Relaxed crystal structures

Ag3SbO4 (P4122), relaxed in HSEsol:
{"group": "P4_122", "cell": {"a": 7.097, "c": 8.612}, "sites": [["Ag", "4a", 0, 0.1867, 0], ["Ag", "4a", 0, 0.7358, 0], ["Ag", "4b", 0.5, 0.799, 0], ["Sb", "4b", 0.5, 0.2783, 0], ["O", "8d", 0.0872, 0.3044, 0.733], ["O", "8d", 0.3047, 0.4826, 0.9806]]}

SnO(SO4) (Pnma), relaxed in HSE06:
{"group": "Pnma", "cell": {"a": 7.203, "b": 6.613, "c": 7.73}, "sites": [["Sn", "4c", 0.1298, 0.25, 0.244], ["S", "4c", 0.8734, 0.25, 0.8766], ["O", "4c", 0.7098, 0.25, 0.9902], ["O", "4c", 0.0461, 0.25, 0.9796], ["O", "8d", 0.129, 0.573, 0.2367], ["O", "4c", 0.3821, 0.25, 0.1663]]}
